Relaxed structures from a DFT study of the reaction Al* + WCl6(g) → [1 W in Al's place, with 3 Cl adsorbed]* + AlCl3(g) at a top Al atom (originally bonded to 3 O) on bare amorphous Al2O3

They can include metastable forms and reference structures, such as a clean host or a free molecule. Learned potentials proposed many of the starting structures, and made any amorphous part.

A slab (Al35Cl3H6O57W), relaxed in r2SCAN+rVV10 with the first 52 atoms held:
102
Lattice="10.3634 0 0 -0.0736 10.699 0 0 0 30" pbc="T T F"
H 0.559 4.656 6
H 9.607 0.713 6.199
H 5.632 10.403 6.731
O 0.467 5.129 6.829
O 9.748 10.666 6.761
H 9.216 6.821 7.071
O 5.081 10.394 7.52
H 5.85 3.325 7.611
H 1.074 0.032 7.696
O 8.667 6.339 7.703
O 9.895 2.857 7.856
O 7.309 9.059 7.923
O 7.394 1.112 8.008
O 5.21 2.731 8.013
O 2.407 3.369 8.13
Al 9.449 4.684 8.081
Al 1.776 5.05 8.104
O 2.843 6.349 8.106
Al 8.641 10.293 8.097
O 1.708 0.529 8.281
Al 1.059 2.227 8.485
Al 5.694 1.061 8.626
O 7.882 4.029 8.639
O 9.609 8.793 8.656
Al 8.473 2.212 8.85
Al 5.698 9.097 8.78
Al 8.071 7.672 8.858
O 3.776 9.044 9.201
Al 3.864 3.176 9.336
O 0.419 4.942 9.326
O 9.387 0.712 9.424
Al 3.141 7.388 9.432
O 4.031 1.361 9.509
O 6.329 7.542 9.528
Al 2.936 10.63 9.5
O 5.972 10.427 9.972
Al 6.879 4.149 10.114
O 0.801 2.328 10.245
O 5.134 4.168 10.174
Al 10.305 8.272 10.16
O 1.593 7.613 10.329
O 9.011 7.104 10.36
O 7.605 2.534 10.503
O 2.728 4.054 10.619
Al 0.226 0.58 10.739
O 4.096 6.629 10.674
Al 0.954 4.024 10.781
O 1.936 10.629 10.955
O 7.274 5.504 11.122
Al 5.875 6.843 11.183
O 9.971 9.604 11.252
Al 4.009 4.947 11.604
Al 5.863 10.133 11.692
Al 8.953 6.023 11.751
Al 8.113 1.853 12.024
O 10.148 4.63 11.996
Al 1.856 7.182 12.046
O 9.793 1.373 12.156
O 6.254 8.403 12.158
O 7.259 0.365 12.456
O 0.14 7.334 12.495
O 2.456 5.626 12.623
O 5.202 5.963 12.646
O 4.372 10.526 12.612
Al 2.469 10.384 12.682
O 4.54 3.478 12.75
Al 10.07 8.99 12.897
O 2.61 8.492 12.956
O 2.228 1.434 13.319
O 7.567 2.747 13.49
O 8.522 5.866 13.463
O 0.799 10.194 13.553
Al 0.394 1.277 13.691
Al 3.412 2.591 13.833
Al 6.892 8.36 13.822
O 8.539 9.004 13.764
Al 5.888 3.164 13.93
Al 9.873 4.632 13.887
Al 7.874 10.636 14.092
O 0.003 2.957 14.231
Al 4.863 0.019 14.4
Al 2.389 5.339 14.366
Al 5.117 6.038 14.357
O 4.89 1.772 14.537
O 6.349 9.902 14.611
O 9.219 0.883 14.73
Al 2.83 8.328 14.719
O 0.707 5.693 14.816
O 2.906 3.837 14.882
O 6.068 4.641 14.893
O 3.527 6.654 14.917
O 6.472 7.064 14.868
Al 7.641 5.635 14.985
Al 8.719 2.603 15.065
O 3.563 9.792 15.138
O 8.756 4.347 15.395
O 1.262 8.063 15.599
O 8.917 6.863 15.954
W 0.239 6.818 16.375
Cl 7.271 1.979 16.586
Cl 1.078 5.107 17.605
Cl 0.028 8.031 18.297

A slab (Al35Cl3H6O57W), relaxed in r2SCAN+rVV10 with the first 52 atoms held:
102
Lattice="10.3634 0 0 -0.0736 10.699 0 0 0 30" pbc="T T F"
H 0.559 4.656 6
H 9.607 0.713 6.199
H 5.632 10.403 6.731
O 0.467 5.129 6.829
O 9.748 10.666 6.761
H 9.216 6.821 7.071
O 5.081 10.394 7.52
H 5.85 3.325 7.611
H 1.074 0.032 7.696
O 8.667 6.339 7.703
O 9.895 2.857 7.856
O 7.309 9.059 7.923
O 7.394 1.112 8.008
O 5.21 2.731 8.013
O 2.407 3.369 8.13
Al 9.449 4.684 8.081
Al 1.776 5.05 8.104
O 2.843 6.349 8.106
Al 8.641 10.293 8.097
O 1.708 0.529 8.281
Al 1.059 2.227 8.485
Al 5.694 1.061 8.626
O 7.882 4.029 8.639
O 9.609 8.793 8.656
Al 8.473 2.212 8.85
Al 5.698 9.097 8.78
Al 8.071 7.672 8.858
O 3.776 9.044 9.201
Al 3.864 3.176 9.336
O 0.419 4.942 9.326
O 9.387 0.712 9.424
Al 3.141 7.388 9.432
O 4.031 1.361 9.509
O 6.329 7.542 9.528
Al 2.936 10.63 9.5
O 5.972 10.427 9.972
Al 6.879 4.149 10.114
O 0.801 2.328 10.245
O 5.134 4.168 10.174
Al 10.305 8.272 10.16
O 1.593 7.613 10.329
O 9.011 7.104 10.36
O 7.605 2.534 10.503
O 2.728 4.054 10.619
Al 0.226 0.58 10.739
O 4.096 6.629 10.674
Al 0.954 4.024 10.781
O 1.936 10.629 10.955
O 7.274 5.504 11.122
Al 5.875 6.843 11.183
O 9.971 9.604 11.252
Al 4.009 4.947 11.604
Al 5.907 10.135 11.694
Al 8.96 6.034 11.778
O 9.989 4.491 11.904
Al 8.137 1.837 11.967
Al 1.828 7.164 12.055
O 9.813 1.371 12.189
O 6.305 8.415 12.183
O 7.265 0.416 12.514
O 0.095 7.308 12.498
O 4.413 10.528 12.585
O 4.581 3.477 12.692
O 2.381 5.601 12.651
O 5.186 5.969 12.65
Al 2.511 10.381 12.686
O 2.569 8.502 12.93
Al 10.094 8.994 12.91
O 7.68 3.047 13.161
O 2.326 1.432 13.337
O 8.492 5.737 13.49
Al 9.243 4.078 13.579
O 0.794 10.24 13.551
Al 0.483 1.301 13.665
Al 3.523 2.606 13.838
Al 6.006 3.264 13.78
O 8.578 9.062 13.808
Al 6.924 8.392 13.87
Al 7.996 -0.001 14.145
O 0.174 2.972 14.24
Al 4.912 0.047 14.361
Al 2.342 5.316 14.422
Al 5.126 6.05 14.37
O 5.087 1.809 14.479
Al 2.806 8.339 14.708
O 6.394 9.945 14.66
O 9.124 1.047 14.892
O 3.029 3.855 14.88
O 6.088 4.643 14.888
O 3.522 6.676 14.894
O 6.504 7.063 14.868
O 3.569 9.827 15.041
Al 7.692 5.599 15.081
O 0.802 5.67 15.201
O 8.611 4.071 15.39
O 1.204 8.154 15.489
Al 9.52 2.618 15.708
O 8.861 6.665 16.074
W 0.218 6.93 16.405
Cl 10.288 2.272 17.615
Cl 10.107 8.608 17.954
Cl 1.131 5.726 18.082

A slab (Al35Cl3H6O57W), relaxed in r2SCAN+rVV10 with the first 52 atoms held:
102
Lattice="10.3634 0 0 -0.0736 10.699 0 0 0 30" pbc="T T F"
H 0.559 4.656 6
H 9.607 0.713 6.199
H 5.632 10.403 6.731
O 0.467 5.129 6.829
O 9.748 10.666 6.761
H 9.216 6.821 7.071
O 5.081 10.394 7.52
H 5.85 3.325 7.611
H 1.074 0.032 7.696
O 8.667 6.339 7.703
O 9.895 2.857 7.856
O 7.309 9.059 7.923
O 7.394 1.112 8.008
O 5.21 2.731 8.013
O 2.407 3.369 8.13
Al 9.449 4.684 8.081
Al 1.776 5.05 8.104
O 2.843 6.349 8.106
Al 8.641 10.293 8.097
O 1.708 0.529 8.281
Al 1.059 2.227 8.485
Al 5.694 1.061 8.626
O 7.882 4.029 8.639
O 9.609 8.793 8.656
Al 8.473 2.212 8.85
Al 5.698 9.097 8.78
Al 8.071 7.672 8.858
O 3.776 9.044 9.201
Al 3.864 3.176 9.336
O 0.419 4.942 9.326
O 9.387 0.712 9.424
Al 3.141 7.388 9.432
O 4.031 1.361 9.509
O 6.329 7.542 9.528
Al 2.936 10.63 9.5
O 5.972 10.427 9.972
Al 6.879 4.149 10.114
O 0.801 2.328 10.245
O 5.134 4.168 10.174
Al 10.305 8.272 10.16
O 1.593 7.613 10.329
O 9.011 7.104 10.36
O 7.605 2.534 10.503
O 2.728 4.054 10.619
Al 0.226 0.58 10.739
O 4.096 6.629 10.674
Al 0.954 4.024 10.781
O 1.936 10.629 10.955
O 7.274 5.504 11.122
Al 5.875 6.843 11.183
O 9.971 9.604 11.252
Al 4.009 4.947 11.604
Al 5.897 10.136 11.69
Al 8.947 6.011 11.764
Al 8.114 1.894 12.022
O 10.132 4.582 12.004
Al 1.843 7.18 12.045
O 9.808 1.388 12.187
O 6.28 8.407 12.182
O 7.296 0.37 12.447
O 0.123 7.329 12.499
O 2.437 5.628 12.627
O 5.201 5.958 12.649
O 4.399 10.529 12.6
O 4.486 3.49 12.735
Al 2.493 10.388 12.677
O 2.594 8.506 12.938
Al 10.075 8.994 12.902
O 2.282 1.419 13.338
O 7.503 2.907 13.267
O 8.531 5.801 13.488
O 0.787 10.215 13.565
Al 0.439 1.285 13.677
Al 5.911 3.221 13.81
O 8.563 9.049 13.802
Al 3.439 2.603 13.876
Al 9.805 4.509 13.862
Al 6.912 8.388 13.859
Al 7.972 -0.001 14.076
O 0.227 2.946 14.339
Al 4.881 0.043 14.377
Al 2.365 5.329 14.37
Al 5.114 6.044 14.364
O 4.967 1.801 14.537
O 6.38 9.954 14.636
Al 2.826 8.334 14.7
O 9.134 1.004 14.83
O 0.657 5.627 14.821
O 2.951 3.861 14.92
O 6.046 4.629 14.907
O 3.512 6.664 14.905
O 6.493 7.052 14.859
Al 7.636 5.559 14.996
O 3.577 9.798 15.102
O 8.708 4.185 15.396
O 1.221 8.051 15.505
Al 9.376 2.587 15.636
O 8.889 6.72 15.987
W 0.234 6.806 16.337
Cl 1.224 5.238 17.623
Cl 9.757 2.163 17.661
Cl -0.026 8.118 18.192
